Relaxed structures from a DFT study of N on Si's site in free-standing monolayer MoSi2N4

They can include metastable forms and reference structures, such as a clean host or a free molecule. Learned potentials proposed many of the starting structures, and made any amorphous part.

A slab (Mo36N145Si71, charge +2, net moment 1 μB), relaxed in r2SCAN+rVV10:
252
Lattice="17.3378 0 0 -8.6689 15.015 0 0 0 23" pbc="T T F"
N 12.996 0.834 7.947
N 11.548 3.339 7.947
N 14.44 3.341 7.941
N -1.449 5.845 7.947
N 12.996 5.847 7.947
N 1.439 0.837 7.986
N 4.326 0.836 7.98
N 7.215 0.834 7.968
N 10.104 0.833 7.956
N 15.893 0.838 7.967
N -0.004 3.335 7.966
N 2.886 3.334 7.974
N 5.773 3.336 7.97
N 8.659 3.338 7.96
N 1.443 5.837 7.967
N 4.331 5.838 7.972
N 7.217 5.841 7.968
N 10.105 5.844 7.959
N -2.894 8.35 7.956
N -0.002 8.345 7.962
N 2.888 8.341 7.971
N 5.776 8.343 7.973
N 8.663 8.346 7.968
N 11.553 8.349 7.96
N -1.448 10.848 7.965
N 1.443 10.845 7.967
N 4.334 10.845 7.971
N 7.223 10.848 7.972
N 10.111 10.85 7.97
N -4.339 10.851 7.968
N -0.006 13.347 7.965
N 2.886 13.346 7.962
N 5.78 13.349 7.967
N -5.785 13.352 7.98
N -2.896 13.35 7.973
N 8.669 13.351 7.974
Si 8.661 1.669 8.441
Si 11.55 1.67 8.428
Si 14.44 1.672 8.422
Si -1.452 4.175 8.422
Si 1.441 4.169 8.448
Si 7.217 4.172 8.446
Si 10.104 4.174 8.434
Si 12.993 4.176 8.42
Si -2.896 6.68 8.427
Si -0.004 6.675 8.436
Si 8.662 6.677 8.445
Si 11.551 6.68 8.434
Si -4.339 9.182 8.441
Si -1.448 9.179 8.441
Si 1.443 9.177 8.447
Si 10.109 9.181 8.446
Si -2.893 11.682 8.449
Si -0.003 11.68 8.446
Si 2.888 11.679 8.447
Si -1.45 14.182 8.449
Si 1.44 14.181 8.441
Si 4.331 14.183 8.436
Si 7.224 14.185 8.448
Si -0.005 1.671 8.463
Si 2.884 1.669 8.466
Si 5.773 1.669 8.454
Si 4.33 4.169 8.454
Si 2.887 6.672 8.451
Si 5.774 6.674 8.452
Si 4.332 9.177 8.454
Si 7.22 9.179 8.452
Si -5.783 11.683 8.454
Si 5.778 11.681 8.451
Si 8.667 11.683 8.453
Si -7.228 14.185 8.466
Si -4.339 14.183 8.461
N -0.006 1.671 10.213
N 2.879 1.668 10.21
N 5.773 1.668 10.197
N 8.663 1.668 10.184
N 11.547 1.669 10.171
N 14.434 1.673 10.163
N -1.456 4.18 10.162
N 1.44 4.16 10.191
N 4.328 4.166 10.197
N 7.215 4.173 10.189
N 10.101 4.175 10.177
N 12.987 4.18 10.162
N -2.897 6.683 10.171
N -0.002 6.673 10.179
N 2.886 6.669 10.194
N 5.771 6.675 10.196
N 8.658 6.679 10.188
N 11.548 6.682 10.177
N -4.338 9.18 10.184
N -1.445 9.177 10.184
N 1.445 9.174 10.19
N 4.333 9.177 10.197
N 7.218 9.182 10.196
N 10.107 9.182 10.189
N -5.782 11.684 10.197
N -2.89 11.679 10.192
N 0.001 11.677 10.189
N 2.891 11.678 10.19
N 5.781 11.683 10.194
N 8.67 11.686 10.197
N -7.229 14.19 10.21
N -4.337 14.182 10.203
N -1.446 14.18 10.192
N 1.444 14.18 10.184
N 4.333 14.182 10.179
N 7.231 14.19 10.191
Mo 2.886 0.002 11.449
Mo 5.78 -0.001 11.436
Mo 8.67 0.001 11.425
Mo 11.557 0.003 11.417
Mo 14.445 0.007 11.41
Mo 4.328 2.5 11.443
Mo 7.221 2.504 11.427
Mo 10.108 2.505 11.417
Mo 12.987 2.512 11.398
Mo 15.865 2.518 11.403
Mo -0.008 5.004 11.41
Mo 2.884 4.999 11.431
Mo 5.773 5.005 11.433
Mo 8.66 5.009 11.423
Mo 11.545 5.012 11.409
Mo 14.432 5.014 11.398
Mo -1.448 7.507 11.417
Mo 1.441 7.503 11.427
Mo 4.327 7.507 11.437
Mo 7.216 7.512 11.433
Mo 10.106 7.512 11.423
Mo 12.998 7.511 11.417
Mo -2.89 10.008 11.425
Mo 0.001 10.008 11.426
Mo 2.889 10.01 11.431
Mo 5.776 10.016 11.437
Mo 8.665 10.015 11.433
Mo 11.556 10.011 11.427
Mo -7.225 12.519 11.443
Mo -4.333 12.512 11.436
Mo -1.443 12.511 11.43
Mo 1.447 12.512 11.426
Mo 4.336 12.518 11.427
Mo 7.226 12.52 11.431
Mo -0.003 0.009 11.458
Mo 1.436 2.5 11.458
N 14.423 1.69 12.624
N -1.476 4.181 12.624
N 12.988 4.18 12.64
N -0.072 1.709 12.745
N 2.886 1.662 12.692
N 5.788 1.669 12.669
N 8.674 1.67 12.661
N 11.559 1.674 12.653
N 1.434 4.164 12.655
N 4.329 4.168 12.674
N 7.222 4.173 12.665
N 10.108 4.175 12.654
N -2.894 6.67 12.652
N -0.008 6.663 12.656
N 2.877 6.662 12.675
N 5.772 6.673 12.673
N 8.663 6.676 12.664
N 11.552 6.676 12.654
N -4.334 9.17 12.661
N -1.444 9.169 12.661
N 1.443 9.171 12.666
N 4.33 9.178 12.676
N 7.22 9.182 12.673
N 10.111 9.177 12.665
N -5.776 11.67 12.669
N -2.884 11.672 12.668
N 0.005 11.675 12.665
N 2.893 11.682 12.666
N 5.782 11.695 12.675
N 8.668 11.684 12.673
N -7.22 14.187 12.692
N -4.328 14.177 12.678
N -1.437 14.179 12.668
N 1.451 14.183 12.661
N 4.34 14.192 12.656
N 7.224 14.193 12.655
N -0.221 1.796 14.157
Si 5.804 1.66 14.415
Si 8.685 1.667 14.405
Si 11.571 1.675 14.396
Si 14.445 1.719 14.351
Si -1.49 4.148 14.351
Si 1.432 4.06 14.382
Si 4.328 4.152 14.419
Si 7.221 4.17 14.41
Si 10.104 4.175 14.397
Si 12.974 4.188 14.381
Si 0.001 6.636 14.397
Si 2.871 6.632 14.421
Si -2.89 6.659 14.396
Si 5.77 6.67 14.418
Si 8.661 6.677 14.408
Si 11.55 6.679 14.397
Si -4.325 9.162 14.405
Si -1.433 9.158 14.405
Si 1.45 9.16 14.41
Si 4.335 9.175 14.42
Si 7.222 9.185 14.418
Si 10.113 9.178 14.41
Si -5.76 11.661 14.415
Si -2.873 11.665 14.413
Si 0.016 11.669 14.409
Si 2.906 11.681 14.41
Si 5.806 11.714 14.421
Si 8.682 11.693 14.419
Si -4.315 14.169 14.43
Si -1.426 14.173 14.413
Si 1.466 14.179 14.405
Si 4.367 14.198 14.397
Si 7.314 14.247 14.382
Si 2.897 1.613 14.464
Si -7.173 14.202 14.464
N 16.013 1.004 14.725
N -0.088 3.147 14.725
N 4.393 0.82 14.898
N 7.253 0.828 14.888
N 10.136 0.835 14.882
N 13.038 0.854 14.873
N 2.892 3.307 14.892
N 5.785 3.332 14.89
N 8.67 3.336 14.883
N 11.549 3.342 14.874
N 14.41 3.358 14.86
N -1.445 5.799 14.873
N 1.416 5.752 14.881
N 4.329 5.824 14.897
N 7.22 5.839 14.89
N 10.108 5.842 14.88
N 12.993 5.845 14.874
N -2.879 8.322 14.882
N 0.008 8.31 14.882
N 2.887 8.316 14.892
N 5.779 8.341 14.897
N 8.667 8.344 14.89
N 11.559 8.341 14.883
N -4.314 10.822 14.888
N -1.426 10.826 14.886
N 1.462 10.834 14.887
N 10.121 10.841 14.89
N 4.355 10.858 14.892
N 7.234 10.856 14.897
N -5.738 13.302 14.898
N -2.861 13.33 14.892
N 0.025 13.339 14.886
N 2.921 13.355 14.882
N 5.84 13.415 14.881
N 8.695 13.358 14.892
N 1.614 0.736 15.059

A slab (Mo36N145Si71, charge +1), relaxed in r2SCAN+rVV10:
252
Lattice="17.3378 0 0 -8.6689 15.015 0 0 0 23" pbc="T T F"
N 10.106 0.834 7.949
N 12.997 0.835 7.944
N 11.549 3.339 7.943
N 14.441 3.341 7.938
N -1.449 5.844 7.944
N 12.996 5.846 7.943
N -2.894 8.349 7.949
N 1.439 0.837 7.981
N 4.326 0.836 7.972
N 7.216 0.835 7.959
N 15.893 0.838 7.962
N -0.004 3.334 7.962
N 2.886 3.334 7.967
N 5.773 3.337 7.962
N 8.66 3.338 7.953
N 1.443 5.836 7.962
N 4.331 5.838 7.965
N 7.217 5.841 7.96
N 10.106 5.844 7.952
N -0.001 8.344 7.954
N 2.889 8.341 7.963
N 5.776 8.343 7.965
N 8.664 8.346 7.96
N 11.553 8.348 7.953
N -1.448 10.848 7.956
N 1.444 10.845 7.959
N 4.335 10.845 7.963
N 7.223 10.848 7.965
N 10.11 10.85 7.962
N -4.339 10.851 7.959
N -2.896 13.35 7.961
N -0.005 13.347 7.956
N 2.887 13.346 7.954
N 5.781 13.35 7.962
N -5.785 13.352 7.972
N 8.669 13.351 7.967
Si 8.661 1.669 8.442
Si 11.55 1.67 8.43
Si 14.441 1.672 8.425
Si -1.451 4.175 8.425
Si 7.217 4.172 8.447
Si 10.104 4.174 8.436
Si 12.994 4.176 8.424
Si -2.895 6.68 8.43
Si -0.003 6.675 8.438
Si 8.661 6.678 8.446
Si 11.551 6.68 8.436
Si -4.339 9.182 8.441
Si -1.447 9.18 8.441
Si 1.444 9.177 8.448
Si 10.108 9.181 8.447
Si -2.893 11.682 8.448
Si -0.002 11.68 8.446
Si 2.888 11.679 8.448
Si -1.45 14.182 8.448
Si 1.44 14.181 8.441
Si 4.331 14.182 8.438
Si 7.225 14.184 8.45
Si -0.004 1.67 8.466
Si 2.885 1.669 8.467
Si 5.773 1.669 8.454
Si 1.442 4.168 8.45
Si 4.33 4.17 8.454
Si 2.888 6.673 8.452
Si 5.774 6.675 8.453
Si 4.333 9.177 8.454
Si 7.22 9.179 8.453
Si -5.783 11.683 8.454
Si 5.779 11.68 8.452
Si 8.668 11.682 8.454
Si -7.227 14.184 8.467
Si -4.338 14.183 8.459
N -0.006 1.672 10.213
N 2.879 1.668 10.206
N 5.774 1.668 10.191
N 8.663 1.669 10.18
N 11.547 1.67 10.17
N 14.436 1.676 10.163
N -1.458 4.177 10.163
N 1.441 4.16 10.189
N 4.328 4.166 10.193
N 7.215 4.173 10.185
N 10.101 4.175 10.175
N 12.987 4.18 10.163
N -2.897 6.682 10.17
N -0.001 6.674 10.177
N 2.887 6.67 10.191
N 5.771 6.676 10.192
N 8.658 6.679 10.184
N 11.549 6.682 10.175
N -4.338 9.181 10.18
N -1.445 9.178 10.179
N 1.445 9.174 10.186
N 4.333 9.176 10.193
N 7.218 9.182 10.191
N 10.107 9.182 10.185
N -5.782 11.683 10.191
N -2.889 11.68 10.186
N 0.001 11.678 10.184
N 2.891 11.678 10.186
N 5.781 11.682 10.191
N 8.67 11.686 10.193
N -7.229 14.19 10.206
N -4.337 14.182 10.195
N -1.446 14.18 10.186
N 1.443 14.18 10.179
N 4.333 14.181 10.177
N 7.232 14.189 10.189
Mo 2.89 0 11.447
Mo 5.78 -0.001 11.433
Mo 8.668 -0.001 11.424
Mo 11.555 0.002 11.416
Mo 14.445 0.003 11.408
Mo 4.33 2.497 11.441
Mo 7.221 2.504 11.427
Mo 10.105 2.504 11.417
Mo 12.986 2.509 11.401
Mo 15.865 2.518 11.41
Mo -0.004 5.006 11.408
Mo 2.885 5 11.431
Mo 5.772 5.004 11.432
Mo 8.66 5.01 11.422
Mo 11.545 5.012 11.41
Mo 14.434 5.016 11.401
Mo -1.448 7.509 11.416
Mo 1.441 7.504 11.427
Mo 4.328 7.507 11.437
Mo 7.216 7.512 11.432
Mo 10.105 7.513 11.422
Mo 12.998 7.514 11.417
Mo -2.889 10.01 11.424
Mo 0.001 10.009 11.425
Mo 2.888 10.011 11.43
Mo 5.777 10.015 11.437
Mo 8.666 10.016 11.432
Mo 11.556 10.012 11.426
Mo -7.222 12.519 11.441
Mo -4.333 12.512 11.433
Mo -1.443 12.511 11.428
Mo 1.446 12.512 11.425
Mo 4.335 12.517 11.427
Mo 7.225 12.519 11.43
Mo 0.001 0.009 11.461
Mo 1.438 2.496 11.461
N 14.426 1.684 12.623
N -1.47 4.182 12.623
N 12.988 4.18 12.642
N 2.895 1.66 12.696
N 5.788 1.667 12.671
N 8.672 1.669 12.663
N 11.557 1.672 12.653
N 1.434 4.167 12.656
N 4.33 4.168 12.677
N 7.221 4.173 12.669
N 10.107 4.175 12.657
N -2.893 6.673 12.653
N -0.008 6.664 12.657
N 2.877 6.663 12.678
N 5.772 6.673 12.677
N 8.663 6.677 12.667
N 11.551 6.677 12.657
N -4.334 9.172 12.663
N -1.444 9.17 12.664
N 1.443 9.172 12.669
N 4.329 9.179 12.679
N 7.22 9.182 12.677
N 10.11 9.177 12.669
N -5.774 11.671 12.671
N -2.885 11.673 12.671
N 0.005 11.675 12.668
N 2.892 11.681 12.669
N 5.782 11.694 12.677
N 8.669 11.684 12.677
N -7.214 14.18 12.696
N -4.326 14.176 12.681
N -1.438 14.179 12.671
N 1.45 14.182 12.664
N 4.339 14.192 12.657
N 7.222 14.192 12.656
N -0.047 1.695 12.756
N -0.24 1.807 14.149
Si 5.804 1.66 14.413
Si 8.683 1.667 14.403
Si 11.566 1.676 14.394
Si 14.436 1.722 14.35
Si 1.435 4.06 14.376
Si -1.497 4.154 14.35
Si 4.327 4.15 14.417
Si 7.219 4.171 14.408
Si 10.1 4.177 14.395
Si 12.969 4.191 14.38
Si 0.002 6.637 14.394
Si 2.872 6.632 14.419
Si -2.893 6.662 14.394
Si 5.769 6.67 14.417
Si 8.659 6.679 14.406
Si 11.547 6.682 14.395
Si -4.326 9.164 14.403
Si -1.433 9.159 14.402
Si 1.451 9.16 14.408
Si 4.335 9.175 14.419
Si 7.222 9.186 14.416
Si 10.111 9.18 14.408
Si -5.76 11.661 14.413
Si -2.874 11.666 14.41
Si 0.015 11.669 14.407
Si 2.906 11.681 14.408
Si 5.806 11.714 14.419
Si 8.683 11.695 14.417
Si -4.315 14.169 14.428
Si -1.426 14.173 14.411
Si 1.465 14.179 14.402
Si 4.366 14.197 14.394
Si 7.315 14.244 14.376
Si 2.893 1.607 14.464
Si -7.17 14.208 14.464
N 16.014 1.012 14.718
N -0.094 3.143 14.719
N 4.395 0.82 14.904
N 7.254 0.828 14.894
N 10.135 0.835 14.887
N 13.036 0.855 14.877
N 2.89 3.306 14.899
N 5.784 3.331 14.897
N 8.668 3.337 14.889
N 11.547 3.343 14.879
N 14.407 3.36 14.863
N -1.447 5.801 14.877
N 1.414 5.75 14.886
N 4.328 5.823 14.905
N 7.22 5.839 14.897
N 10.107 5.843 14.886
N 12.992 5.846 14.879
N -2.88 8.323 14.887
N 0.007 8.309 14.887
N 2.887 8.316 14.899
N 5.779 8.342 14.905
N 8.666 8.345 14.897
N 11.558 8.342 14.889
N -4.314 10.821 14.894
N -1.426 10.826 14.893
N 1.462 10.834 14.893
N 10.121 10.842 14.897
N 4.355 10.859 14.899
N 7.234 10.858 14.905
N -5.736 13.301 14.904
N -2.861 13.33 14.9
N 0.025 13.339 14.893
N 2.921 13.356 14.887
N 5.84 13.418 14.886
N 8.695 13.362 14.899
N 1.613 0.737 15.062

A slab (Mo36N145Si71, charge +1), relaxed in r2SCAN+rVV10:
252
Lattice="17.3378 0 0 -8.6689 15.015 0 0 0 23" pbc="T T F"
N 1.443 0.835 8.027
N 4.335 0.835 8.026
N 7.224 0.834 8.031
N 10.112 0.834 8.031
N 13.002 0.835 8.026
N 15.894 0.835 8.027
N 0 3.335 8.027
N 2.891 3.338 8.022
N 5.781 3.337 8.029
N 8.668 3.337 8.034
N 11.556 3.337 8.029
N 14.446 3.338 8.022
N -1.446 5.84 8.026
N 1.445 5.84 8.026
N 4.335 5.841 8.029
N 7.224 5.84 8.036
N 10.113 5.84 8.036
N 13.001 5.841 8.029
N -2.891 8.342 8.031
N 0 8.343 8.027
N 2.89 8.342 8.031
N 5.779 8.342 8.034
N 8.668 8.341 8.036
N 11.558 8.342 8.034
N -4.335 10.843 8.031
N -1.445 10.844 8.029
N 1.444 10.844 8.029
N 4.334 10.843 8.031
N 7.223 10.842 8.029
N 10.114 10.842 8.029
N -5.78 13.346 8.026
N -2.889 13.346 8.027
N 0 13.347 8.029
N 2.888 13.346 8.027
N 5.779 13.346 8.026
N 8.668 13.345 8.022
Si 0 1.668 8.518
Si 2.89 1.67 8.508
Si 5.78 1.669 8.516
Si 8.668 1.669 8.522
Si 11.556 1.669 8.516
Si 14.447 1.67 8.508
Si -1.447 4.171 8.508
Si 1.446 4.171 8.508
Si 4.336 4.172 8.513
Si 7.225 4.171 8.523
Si 10.112 4.171 8.523
Si 13.001 4.172 8.513
Si -2.892 6.675 8.516
Si 0 6.675 8.511
Si 2.891 6.675 8.516
Si 5.78 6.674 8.523
Si 8.668 6.673 8.525
Si 11.557 6.674 8.523
Si -4.335 9.176 8.522
Si -1.445 9.177 8.518
Si 1.444 9.177 8.518
Si 4.334 9.176 8.522
Si 7.223 9.175 8.523
Si 10.113 9.175 8.523
Si -5.779 11.677 8.516
Si -2.889 11.678 8.518
Si 0 11.678 8.519
Si 2.888 11.678 8.518
Si 5.778 11.677 8.516
Si 8.668 11.676 8.513
Si -7.225 14.18 8.508
Si -4.333 14.18 8.511
Si -1.445 14.181 8.518
Si 1.444 14.181 8.518
Si 4.332 14.18 8.511
Si 7.224 14.18 8.508
N 2.887 1.671 10.247
N 14.45 1.671 10.247
N -1.446 4.168 10.247
N 1.445 4.168 10.247
N -0.001 6.675 10.249
N -7.228 14.182 10.247
N -4.334 14.18 10.249
N 4.333 14.18 10.249
N 7.227 14.182 10.247
N -0.001 1.668 10.265
N 5.78 1.669 10.255
N 8.668 1.669 10.26
N 11.557 1.669 10.255
N 4.336 4.172 10.252
N 7.224 4.17 10.261
N 10.113 4.17 10.261
N 13.001 4.172 10.252
N -2.892 6.674 10.255
N 2.891 6.674 10.255
N 5.779 6.674 10.261
N 8.668 6.673 10.263
N 11.558 6.674 10.261
N -4.336 9.176 10.26
N -1.446 9.176 10.256
N 1.445 9.176 10.256
N 4.335 9.176 10.261
N 7.223 9.176 10.261
N 10.114 9.176 10.261
N -5.78 11.677 10.255
N -2.89 11.678 10.256
N 0 11.678 10.256
N 2.889 11.678 10.256
N 5.779 11.677 10.255
N 8.668 11.676 10.252
N -1.445 14.181 10.256
N 1.444 14.181 10.256
Mo -0.001 0 11.502
Mo 2.89 0 11.484
Mo 5.778 0 11.497
Mo 8.668 0 11.502
Mo 11.559 0 11.498
Mo 14.447 0 11.484
Mo -1.446 2.503 11.502
Mo 1.445 2.503 11.502
Mo 4.335 2.503 11.492
Mo 7.223 2.501 11.506
Mo 10.114 2.501 11.506
Mo 13.002 2.503 11.492
Mo -2.891 5.006 11.492
Mo -0.001 5.006 11.484
Mo 2.89 5.006 11.492
Mo 5.779 5.005 11.503
Mo 8.668 5.004 11.506
Mo 11.557 5.005 11.503
Mo -4.334 7.508 11.506
Mo -1.445 7.507 11.497
Mo 1.444 7.507 11.498
Mo 4.333 7.508 11.506
Mo 7.223 7.508 11.506
Mo 10.114 7.508 11.506
Mo -5.779 10.011 11.506
Mo -2.89 10.01 11.502
Mo -0.001 10.01 11.5
Mo 2.889 10.01 11.502
Mo 5.778 10.011 11.506
Mo 8.668 10.01 11.503
Mo -7.225 12.511 11.492
Mo -4.335 12.513 11.497
Mo -1.446 12.513 11.5
Mo 1.445 12.513 11.5
Mo 4.334 12.513 11.498
Mo 7.224 12.511 11.492
N 2.887 1.669 12.72
N 5.768 1.666 12.746
N 11.568 1.666 12.746
N 14.449 1.669 12.72
N -1.445 4.169 12.72
N 1.444 4.169 12.72
N 4.331 4.169 12.742
N 7.222 4.169 12.75
N 10.115 4.169 12.75
N 13.006 4.169 12.742
N -2.883 6.666 12.746
N -0.001 6.666 12.736
N 2.882 6.666 12.746
N 11.56 6.673 12.75
N -1.444 9.174 12.744
N 1.443 9.174 12.744
N 7.223 9.178 12.75
N 10.114 9.178 12.75
N -5.783 11.689 12.746
N -2.892 11.681 12.744
N -0.001 11.678 12.743
N 2.89 11.681 12.744
N 5.782 11.689 12.746
N 8.668 11.682 12.742
N -7.226 14.182 12.72
N -4.341 14.185 12.736
N -1.448 14.181 12.744
N 1.447 14.181 12.744
N 4.34 14.185 12.736
N 7.225 14.182 12.72
N -0.001 1.669 12.814
N 8.668 1.666 12.75
N 5.777 6.673 12.75
N 8.668 6.673 12.751
N -4.332 9.177 12.75
N 4.331 9.177 12.75
N 0 1.669 14.305
Si 2.843 1.703 14.435
Si 14.494 1.703 14.436
Si -1.452 4.114 14.435
Si 1.451 4.114 14.435
Si -7.278 14.204 14.435
Si 7.277 14.204 14.435
Si 5.756 1.671 14.483
Si 8.668 1.667 14.487
Si 11.581 1.671 14.483
Si 4.341 4.175 14.476
Si 7.224 4.169 14.486
Si 10.113 4.169 14.486
Si 12.996 4.175 14.476
Si 0 6.649 14.468
Si -2.88 6.652 14.483
Si 2.879 6.652 14.483
Si 5.778 6.675 14.486
Si 8.668 6.673 14.487
Si 11.559 6.675 14.486
Si -4.334 9.177 14.487
Si -1.444 9.169 14.479
Si 1.443 9.169 14.48
Si 4.333 9.177 14.487
Si 7.222 9.176 14.486
Si 10.115 9.176 14.486
Si -5.793 11.697 14.483
Si -2.895 11.683 14.479
Si -0.001 11.678 14.48
Si 2.894 11.683 14.48
Si 5.792 11.697 14.483
Si 8.668 11.671 14.476
Si -4.356 14.193 14.468
Si -1.452 14.183 14.479
Si 1.451 14.183 14.48
Si 4.355 14.193 14.468
N 1.252 0.946 14.855
N 16.085 0.945 14.856
N 0 3.115 14.855
N 4.269 0.847 14.962
N 7.208 0.837 14.972
N 10.129 0.837 14.972
N 13.068 0.847 14.963
N 2.89 3.337 14.963
N 5.773 3.336 14.975
N 8.668 3.335 14.978
N 11.564 3.336 14.975
N 14.447 3.337 14.963
N -1.424 5.777 14.962
N 1.423 5.777 14.962
N 4.33 5.835 14.976
N 7.222 5.838 14.977
N 10.115 5.838 14.977
N 13.007 5.835 14.975
N -2.885 8.327 14.972
N -0.001 8.319 14.966
N 2.883 8.327 14.972
N 5.777 8.343 14.978
N 8.668 8.344 14.977
N 11.56 8.343 14.978
N -1.449 10.842 14.969
N 1.447 10.842 14.969
N 7.225 10.85 14.976
N 10.111 10.85 14.975
N -4.345 10.857 14.972
N 4.344 10.857 14.972
N 8.668 13.346 14.963
N -5.824 13.397 14.962
N -2.91 13.358 14.966
N -0.001 13.35 14.969
N 2.908 13.358 14.966
N 5.822 13.396 14.963
